Relaxed surfaces of ScNb4Ge3 (I4/mcm)

Miller indices refer to the conventional cell with roughly a = 10.2 Å, c = 5.2 Å. A slab's termination, or an adsorbate's site, needn't be the most stable one. Unless it was free, the lattice is the bulk crystal's, which may come from another functional.

A (101) slab (18 Ge, 24 Nb and 6 Sc atoms, net moment 2.7 μB), relaxed in r2SCAN:
48
Lattice="7.7164 0 0 0.8461 7.6699 0 0 0 27.9179" pbc="T T F"
Sc 5.564 5.197 7.819
Nb 3.753 0.387 7.919
Ge 1.243 1.131 7.958
Ge 8.261 5.103 8.035
Nb 2.659 3.355 8.336
Ge 5.267 2.393 8.511
Nb 7.409 7.603 8.571
Nb 2.672 6.311 9.106
Nb 7.668 2.908 9.651
Ge 5.134 6.781 10.198
Nb 2.887 1.517 10.349
Sc 4.723 4.184 10.408
Ge 0.495 0.422 10.522
Nb 7.607 5.727 10.703
Ge 2.035 4.082 10.975
Nb 5.709 1.18 11.235
Nb 2.87 6.468 12.075
Ge 6.557 3.589 12.351
Nb 0.953 1.942 12.713
Sc 3.895 3.469 12.838
Ge 8.133 7.31 12.803
Nb 5.691 6.164 12.965
Ge 3.453 0.817 13.171
Nb 0.958 4.755 13.605
Nb 5.912 1.399 14.313
Ge 3.417 5.337 14.747
Nb 2.025 7.66 14.953
Sc 2.976 2.685 15.08
Ge 7.3 6.514 15.115
Nb 5.917 4.212 15.205
Ge 0.314 2.565 15.567
Nb 4.847 7.356 15.843
Nb 1.161 4.974 16.683
Ge 4.835 2.073 16.943
Nb 6.98 0.427 17.215
Ge 6.375 5.733 17.396
Sc 2.148 1.97 17.51
Nb 3.983 4.637 17.569
Ge 2.582 7.043 17.72
Nb 6.919 3.246 18.267
Nb 5.044 7.513 18.812
Nb 8.024 6.221 19.347
Ge 1.603 3.761 19.407
Nb 4.212 2.799 19.582
Ge 6.325 1.051 19.883
Ge 5.628 5.023 19.96
Nb 3.117 5.767 19.999
Sc 1.306 0.957 20.098

A (001) slab (30 Ge, 40 Nb and 10 Sc atoms, net moment 3.8 μB), relaxed in r2SCAN with the first 32 atoms held:
80
Lattice="10.297 0 0 0 10.297 0 0 0 26.3979" pbc="T T F"
Ge 0 0 11.283
Sc 5.148 0 11.283
Sc 0 5.148 11.283
Ge 5.148 5.148 11.283
Nb 2.245 0.804 12.56
Ge 6.843 1.694 12.56
Nb 9.493 2.245 12.56
Nb 4.345 2.904 12.56
Ge 1.694 3.454 12.56
Nb 7.393 4.345 12.56
Nb 2.904 5.952 12.56
Ge 8.603 6.843 12.56
Nb 5.952 7.393 12.56
Nb 0.804 8.052 12.56
Ge 3.454 8.603 12.56
Nb 8.052 9.493 12.56
Ge 0 0 13.838
Sc 5.148 0 13.838
Sc 0 5.148 13.838
Ge 5.148 5.148 13.838
Nb 8.052 0.804 15.115
Ge 3.454 1.694 15.115
Nb 0.804 2.245 15.115
Nb 5.952 2.904 15.115
Ge 8.603 3.454 15.115
Nb 2.904 4.345 15.115
Nb 7.393 5.952 15.115
Ge 1.694 6.843 15.115
Nb 4.345 7.393 15.115
Nb 9.493 8.052 15.115
Ge 6.843 8.603 15.115
Nb 2.245 9.493 15.115
Ge 6.905 1.757 7.379
Ge 1.757 3.391 7.379
Ge 8.54 6.905 7.379
Ge 3.391 8.54 7.379
Nb 2.329 0.753 7.708
Nb 9.544 2.329 7.708
Nb 4.395 2.82 7.708
Nb 7.477 4.395 7.708
Nb 2.82 5.902 7.708
Nb 5.902 7.477 7.708
Nb 0.753 7.968 7.708
Nb 7.968 9.544 7.708
Sc 5.148 0 8.429
Sc 0 5.148 8.429
Ge 0 0 8.485
Ge 5.148 5.148 8.485
Nb 8.102 0.796 10.006
Nb 0.796 2.195 10.006
Nb 5.944 2.953 10.006
Nb 2.953 4.353 10.006
Nb 7.344 5.944 10.006
Nb 4.353 7.344 10.006
Nb 9.501 8.102 10.006
Nb 2.195 9.501 10.006
Ge 3.483 1.665 10.051
Ge 8.632 3.483 10.051
Ge 1.665 6.814 10.051
Ge 6.814 8.632 10.051
Ge 0 0 16.395
Ge 5.148 5.148 16.395
Sc 5.148 0 16.539
Sc 0 5.148 16.539
Nb 2.272 0.742 17.57
Ge 6.891 1.743 17.624
Nb 9.555 2.272 17.57
Nb 4.406 2.876 17.57
Ge 1.743 3.406 17.624
Nb 7.421 4.406 17.57
Nb 2.876 5.891 17.57
Ge 8.554 6.891 17.624
Nb 5.891 7.421 17.57
Nb 0.742 8.025 17.57
Ge 3.406 8.554 17.624
Nb 8.025 9.555 17.57
Ge 0 0 18.942
Ge 5.148 5.148 18.942
Sc 5.148 0 19.193
Sc 0 5.148 19.193

A (112) slab (30 Ge, 40 Nb and 10 Sc atoms, net moment 5.1 μB), relaxed in r2SCAN:
80
Lattice="7.7164 0 0 0 14.5621 0 0 0 26.9548" pbc="T T F"
Sc 4.699 3.641 7.235
Ge 2.053 3.641 7.948
Nb 1.806 9.349 8.166
Nb 1.806 12.494 8.166
Ge 0.358 0.088 8.346
Ge 0.358 7.193 8.346
Nb 2.867 1.121 8.402
Nb 2.867 6.16 8.402
Ge 4.292 8.422 8.589
Ge 4.292 13.421 8.589
Nb 5.652 1.089 9.31
Nb 5.652 6.192 9.31
Ge 6.558 3.641 9.522
Nb 6.768 9.322 9.543
Sc 4.057 10.922 9.455
Nb 6.768 12.522 9.543
Sc 3.936 3.641 9.848
Nb 0.977 2.133 10.164
Nb 0.977 5.148 10.164
Ge 1.126 10.922 10.302
Nb 2.019 8.3 10.558
Nb 2.019 13.544 10.558
Ge 7.346 0.014 11.042
Ge 7.346 7.267 11.042
Ge 3.427 1.246 11.118
Ge 3.427 6.035 11.118
Nb 4.886 8.294 11.534
Nb 4.886 13.549 11.534
Ge 5.694 10.922 11.76
Nb 5.908 2.135 11.979
Nb 5.908 5.146 11.979
Sc 3.048 10.922 12.181
Sc 3.014 3.641 12.296
Ge 0.348 3.641 12.649
Nb 0.123 9.478 12.611
Nb 0.123 12.365 12.611
Nb 1.186 1.011 13.006
Nb 1.186 6.27 13.006
Ge 6.447 7.326 13.477
Ge 2.589 8.58 13.477
Ge 2.589 13.263 13.477
Ge 6.447 14.517 13.477
Nb 3.993 1.011 13.948
Nb 3.993 6.27 13.948
Ge 4.83 3.641 14.306
Nb 5.055 9.478 14.344
Nb 5.055 12.365 14.344
Sc 2.164 3.641 14.659
Sc 2.13 10.922 14.773
Nb 6.986 2.135 14.975
Nb 6.986 5.146 14.975
Ge 7.201 10.922 15.195
Nb 0.293 8.294 15.421
Nb 0.293 13.549 15.421
Ge 1.751 1.246 15.836
Ge 1.751 6.035 15.836
Ge 5.549 0.014 15.913
Ge 5.549 7.267 15.913
Nb 3.16 8.3 16.396
Nb 3.16 13.544 16.396
Ge 4.052 10.922 16.652
Nb 4.202 2.133 16.791
Nb 4.202 5.148 16.791
Sc 1.242 3.641 17.107
Ge 6.337 3.641 17.433
Nb 6.127 9.322 17.412
Nb 6.127 12.522 17.412
Sc 1.121 10.922 17.499
Nb 7.243 1.089 17.644
Nb 7.243 6.192 17.644
Ge 0.886 8.422 18.366
Ge 0.886 13.421 18.366
Ge 4.821 0.088 18.608
Nb 2.311 1.121 18.553
Nb 2.311 6.16 18.553
Ge 4.821 7.193 18.608
Nb 3.372 9.349 18.788
Nb 3.372 12.494 18.788
Ge 3.125 3.641 19.006
Sc 0.479 3.641 19.72

A (111) slab (30 Ge, 40 Nb and 10 Sc atoms, net moment 1.9 μB), relaxed in r2SCAN:
80
Lattice="11.4953 0 0 -2.2717 11.2686 0 0 0 25.357" pbc="T T F"
Ge 5.382 6.658 7.692
Sc 1.722 3.326 8.062
Sc 6.695 8.94 8.072
Ge 7.417 3.264 8.201
Ge 0.664 8.946 8.184
Ge 4.304 10.621 8.178
Nb 9.918 4.081 8.371
Nb 0.322 6.346 8.389
Nb 4.835 4.226 8.519
Nb 1.521 0.054 8.578
Nb 3.28 8.166 8.713
Ge 3.707 1.686 8.825
Nb 8.633 0.964 8.865
Nb 7.646 5.907 8.983
Nb 9.674 8.189 9.065
Ge -0.382 1.906 9.428
Ge 2.616 5.625 9.566
Nb 6.197 1.573 10.039
Nb 2.047 10.526 9.98
Nb 8.423 10.643 10.34
Ge 9.949 5.926 10.438
Nb 5.019 6.616 10.427
Sc 0.578 4.181 10.548
Sc 5.269 9.81 10.496
Ge 6.374 4.21 10.595
Ge -0.466 9.812 10.614
Nb 8.904 3.425 10.77
Nb 0.731 7.447 10.782
Ge 7.319 8.145 10.773
Nb 1.837 1.267 11
Nb 3.732 3.594 11.029
Ge 8.41 0.903 11.637
Ge 3.128 8.483 11.57
Nb 9.62 8.125 12.229
Ge 4.208 1.261 12.34
Nb 7.732 5.891 12.261
Nb 10.81 1.899 12.473
Nb 2.582 5.939 12.486
Sc 3.996 10.834 12.568
Ge 5.169 5.176 12.699
Ge -1.693 10.797 12.658
Sc -0.521 5.14 12.789
Nb 6.433 2.806 12.884
Nb 0.894 10.034 12.871
Ge 1.539 3.443 13.017
Nb 5.351 7.848 13.128
Nb 7.24 10.082 13.096
Ge 8.832 3.801 13.72
Ge 0.348 7.49 13.787
Nb 2.015 1.111 14.328
Nb 3.91 3.438 14.357
Nb 8.339 1.279 14.587
Ge 7.652 7.828 14.584
Nb 2.745 8.526 14.575
Ge 3.942 6.161 14.743
Sc 5.17 0.523 14.809
Ge 10.869 0.495 14.762
Sc 9.702 6.163 14.861
Nb -1.543 9.357 14.93
Ge 5.023 10.047 14.919
Nb 6.548 5.331 15.017
Nb -0.449 3.131 15.318
Nb 1.429 5.447 15.377
Ge 0.86 10.349 15.791
Ge 6.129 2.799 15.929
Nb 5.297 7.784 16.292
Nb 7.325 10.066 16.374
Ge 2.041 3.019 16.532
Nb 8.61 3.74 16.492
Nb 0.196 7.807 16.644
Nb 0.913 0.479 16.838
Nb 4.227 4.65 16.779
Nb 7.325 0.624 16.986
Nb 3.154 9.627 16.968
Ge 9.826 1.44 17.156
Ge -0.828 5.353 17.179
Ge 2.812 7.027 17.173
Sc 4.026 1.379 17.295
Sc 8.276 7.033 17.285
Ge 9.589 9.315 17.665
